Relaxed crystal structures

Hf3GeSi2O12 (C2/c), relaxed in r2SCAN:
{"group": "C2/c", "cell": {"a": 6.745, "b": 10.487, "c": 10.648, "beta": 108.4}, "sites": [["Hf", "4e", 0, 0.1249, 0.25], ["Hf", "8f", 0.8343, 0.6246, 0.9153], ["Ge", "4e", 0, 0.6274, 0.25], ["Si", "8f", 0.8338, 0.1245, 0.9173], ["O", "8f", 0.0559, 0.2038, 0.9452], ["O", "8f", 0.6092, 0.2014, 0.8841], ["O", "8f", 0.8109, 0.0459, 0.7779], ["O", "8f", 0.8558, 0.0477, 0.0566], ["O", "8f", 0.2422, 0.7058, 0.2893], ["O", "8f", 0.9832, 0.5455, 0.1035]]}

Hf3GeSi2O12 (I41/a), relaxed in r2SCAN:
{"group": "I4_1/a", "origin": 2, "cell": {"a": 4.766, "c": 31.438}, "sites": [["Ge", "4a", 0, 0.25, 0.125], ["Hf", "4b", 0, 0.25, 0.625], ["Si", "8e", 0, 0.25, 0.7913], ["Hf", "8e", 0, 0.25, 0.2911], ["O", "16f", 0.1662, 0.9734, 0.0979], ["O", "16f", 0.1587, 0.4915, 0.2344], ["O", "16f", 0.2533, 0.9132, 0.1826]]}

Hf2(BO4)(AsO4) (I-4), relaxed in r2SCAN:
{"group": "I-4", "cell": {"a": 4.665, "c": 10.417}, "sites": [["Hf", "2b", 0, 0, 0.5], ["Hf", "2c", 0, 0.5, 0.25], ["B", "2a", 0, 0, 0], ["As", "2d", 0, 0.5, 0.75], ["O", "8g", 0.1558, 0.7649, 0.076], ["O", "8g", 0.8443, 0.7749, 0.6717]]}

Hf2(BO4)(AsO4) (C2), relaxed in r2SCAN:
{"group": "I2", "cell": {"a": 4.915, "b": 10.319, "c": 4.435, "beta": 93.91}, "sites": [["Hf", "2a", 0, 0.5, 0], ["Hf", "2b", 0.5, 0.2758, 0], ["B", "2a", 0, 0.0088, 0], ["As", "2b", 0.5, 0.7134, 0], ["O", "4c", 0.8063, 0.0895, 0.1989], ["O", "4c", 0.8434, 0.9363, 0.7672], ["O", "4c", 0.7981, 0.6797, 0.8217], ["O", "4c", 0.1456, 0.3331, 0.7567]]}

AlHf2TaO8 (P2), relaxed in r2SCAN:
{"group": "P2", "cell": {"a": 4.755, "b": 5.557, "c": 5.048, "beta": 92.48}, "sites": [["Ta", "1a", 0, 0.17, 0], ["Al", "1b", 0, 0.8353, 0.5], ["Hf", "1c", 0.5, 0.7099, 0], ["Hf", "1d", 0.5, 0.3399, 0.5], ["O", "2e", 0.2132, 0.8995, 0.1975], ["O", "2e", 0.227, 0.1036, 0.6889], ["O", "2e", 0.2692, 0.396, 0.1511], ["O", "2e", 0.2619, 0.621, 0.6586]]}

Hf8Ge3Si5O32 (P-4), relaxed in r2SCAN:
{"group": "P-4", "cell": {"a": 4.772, "c": 20.965}, "sites": [["Ge", "1a", 0, 0, 0], ["Ge", "2g", 0, 0.5, 0.3746], ["Si", "2g", 0, 0.5, 0.8747], ["Si", "2f", 0.5, 0.5, 0.2492], ["Si", "1b", 0, 0, 0.5], ["Hf", "1c", 0.5, 0.5, 0], ["Hf", "2g", 0, 0.5, 0.1257], ["Hf", "2e", 0, 0, 0.2488], ["Hf", "2g", 0, 0.5, 0.6255], ["Hf", "1d", 0.5, 0.5, 0.5], ["O", "4h", 0.1661, 0.7233, 0.0406], ["O", "4h", 0.663, 0.7467, 0.0863], ["O", "4h", 0.7586, 0.1585, 0.1638], ["O", "4h", 0.663, 0.2466, 0.2882], ["O", "4h", 0.7585, 0.6585, 0.2106], ["O", "4h", 0.1662, 0.2235, 0.3339], ["O", "4h", 0.2764, 0.667, 0.4151], ["O", "4h", 0.1649, 0.7484, 0.5392]]}

Hf5Ge2Si3O20 (I-4), relaxed in r2SCAN:
{"group": "I-4", "cell": {"a": 10.678, "c": 10.488}, "sites": [["Hf", "2b", 0, 0, 0.5], ["Hf", "2d", 0, 0.5, 0.75], ["Hf", "8g", 0.3998, 0.8008, 0.5002], ["Hf", "8g", 0.4008, 0.2969, 0.7498], ["Si", "2a", 0, 0, 0], ["Si", "2c", 0, 0.5, 0.25], ["Si", "8g", 0.4003, 0.7995, 0.0003], ["Ge", "8g", 0.4012, 0.3005, 0.2505], ["O", "8g", 0.0152, 0.8655, 0.078], ["O", "8g", 0.4147, 0.6662, 0.0792], ["O", "8g", 0.3847, 0.9337, 0.0778], ["O", "8g", 0.5349, 0.8126, 0.9236], ["O", "8g", 0.2668, 0.7857, 0.9216], ["O", "8g", 0.4113, 0.1563, 0.1696], ["O", "8g", 0.3883, 0.444, 0.1692], ["O", "8g", 0.5452, 0.3118, 0.331], ["O", "8g", 0.2563, 0.2901, 0.3307], ["O", "8g", 0.0118, 0.3656, 0.1723]]}

HfSiO4 (I41/a), relaxed in HSEsol:
{"group": "I4_1/a", "origin": 2, "cell": {"a": 4.693, "c": 10.348}, "sites": [["Hf", "4b", 0, 0.25, 0.625], ["Si", "4a", 0, 0.25, 0.125], ["O", "16f", 0.1577, -0.0105, 0.2033]]}

Hf5Ge2Si3O20 (I-4), relaxed in r2SCAN:
{"group": "I-4", "cell": {"a": 14.805, "c": 6.085}, "sites": [["Hf", "2b", 0, 0, 0.5], ["Hf", "2d", 0, 0.5, 0.75], ["Hf", "8g", 0.4014, 0.8017, 0.5059], ["Hf", "8g", 0.3991, 0.3003, 0.7493], ["Si", "2a", 0, 0, 0], ["Si", "2c", 0, 0.5, 0.25], ["Si", "8g", 0.4008, 0.8005, 0.0029], ["Ge", "8g", 0.3992, 0.2997, 0.2495], ["O", "8g", 0.9631, 0.9266, 0.178], ["O", "8g", 0.3639, 0.7272, 0.1803], ["O", "8g", 0.4375, 0.8741, 0.1825], ["O", "8g", 0.474, 0.7636, 0.8242], ["O", "8g", 0.327, 0.8368, 0.8249], ["O", "8g", 0.3621, 0.2237, 0.0529], ["O", "8g", 0.4373, 0.3757, 0.0544], ["O", "8g", 0.4749, 0.2615, 0.4461], ["O", "8g", 0.3233, 0.3383, 0.444], ["O", "8g", 0.9636, 0.4269, 0.071]]}

Hf5Ge2Si3O20 (I41/amd), relaxed in r2SCAN:
{"group": "I4_1/amd", "origin": 2, "cell": {"a": 6.622, "c": 30.418}, "sites": [["Hf", "4a", 0, 0.75, 0.125], ["Hf", "8e", 0, 0.25, 0.4748], ["Hf", "8e", 0, 0.25, 0.6764], ["Si", "4b", 0, 0.25, 0.375], ["Si", "8e", 0, 0.25, 0.7745], ["Ge", "8e", 0, 0.25, 0.5758], ["O", "16h", 0, 0.0666, 0.339], ["O", "16h", 0, 0.0609, 0.5367], ["O", "16h", 0, 0.0661, 0.7388], ["O", "16h", 0, 0.0666, 0.94], ["O", "16h", 0, 0.0607, 0.1351]]}
